Relaxed structures from a DFT study of Sn on Si's site in TiSi2 (Fddd)

They can include metastable forms and reference structures, such as a clean host or a free molecule. Learned potentials proposed many of the starting structures, and made any amorphous part.

A periodic cell (Si63SnTi32), relaxed in PBEsol:
96
Lattice="0 8.1787 -8.4994 0 -8.1787 -8.4994 -9.5211 8.1787 0" pbc="T T T"
Si -1.189 -0.73 -14.876
Ti -1.189 1.974 -14.876
Si -3.616 3.337 -14.855
Si -5.953 4.796 -14.876
Ti -8.33 6.129 -14.878
Si -8.328 8.872 -14.877
Si -2.383 -1.344 -12.752
Ti -0.001 -0.004 -12.753
Si -0.003 2.752 -12.756
Ti -7.138 4.086 -12.756
Si -9.519 5.422 -12.76
Si -7.142 6.839 -12.752
Ti -4.76 8.174 -12.752
Si -7.14 9.508 -12.752
Si -2.385 1.321 -12.744
Si -4.779 2.742 -12.736
Ti -2.422 4.057 -12.674
Si -4.762 5.419 -12.747
Si -8.318 4.804 -10.652
Si -1.2 -4.8 -10.643
Ti -1.183 -2.046 -10.64
Si -3.572 -0.71 -10.63
Si -5.95 0.71 -10.626
Si -1.186 0.705 -10.626
Ti -8.331 2.046 -10.628
Ti -3.569 2.046 -10.624
Si -5.95 3.386 -10.626
Si -1.18 3.379 -10.609
Si -3.582 4.804 -10.601
Ti -5.95 6.138 -10.626
Ti -1.196 6.132 -10.612
Si -8.33 7.471 -10.625
Si -3.57 7.471 -10.627
Si -5.95 8.885 -10.626
Ti -8.329 10.22 -10.626
Si -8.308 12.953 -10.596
Si -2.465 -2.711 -8.594
Ti -9.478 4.057 -8.578
Si -2.377 -5.427 -8.496
Si -4.779 -1.323 -8.511
Si 0.001 -1.345 -8.502
Ti -7.139 -0.004 -8.503
Ti -2.384 0.005 -8.505
Si -9.515 1.32 -8.508
Si -4.759 1.336 -8.504
Si -7.121 2.742 -8.516
Si -2.382 2.752 -8.499
Ti -4.761 4.086 -8.496
Si -7.138 5.419 -8.506
Si -2.381 5.422 -8.492
Si -4.758 6.839 -8.5
Ti -7.14 8.174 -8.5
Ti -2.378 8.174 -8.5
Si -9.519 9.515 -8.498
Si -4.76 9.507 -8.5
Si -7.138 10.928 -8.5
Ti -9.519 12.262 -8.492
Ti -4.763 12.262 -8.505
Si -7.134 13.606 -8.494
Si -9.517 15.013 -8.5
Sn -1.19 -3.386 -6.377
Ti -3.611 -2.017 -6.388
Si -5.958 -0.71 -6.375
Si -1.189 -0.609 -6.377
Si -3.576 0.72 -6.378
Ti -5.946 2.037 -6.38
Ti -1.189 2.062 -6.376
Si -8.284 3.337 -6.398
Si -3.572 3.38 -6.376
Si -5.947 4.796 -6.377
Si -1.189 4.795 -6.376
Ti -3.57 6.128 -6.374
Ti -8.289 6.161 -6.365
Si -5.942 7.469 -6.378
Si -8.323 8.898 -6.374
Si -3.572 8.872 -6.375
Ti -5.954 10.216 -6.373
Si -8.329 11.558 -6.376
Si -2.379 -1.345 -4.252
Si -2.381 1.336 -4.255
Si -4.762 2.75 -4.252
Ti -2.38 4.083 -4.26
Si -4.766 5.427 -4.259
Si -9.518 10.931 -4.253
Ti -7.137 4.084 -4.248
Si -9.435 5.467 -4.159
Si -7.121 6.855 -4.242
Ti -9.516 8.184 -4.248
Ti -4.761 8.174 -4.249
Si -7.141 9.514 -4.249
Si -3.592 4.774 -2.157
Si -1.193 0.705 -2.127
Ti -3.571 2.041 -2.126
Si -5.95 3.37 -2.127
Ti -5.95 6.132 -2.127
Si -8.328 7.469 -2.123
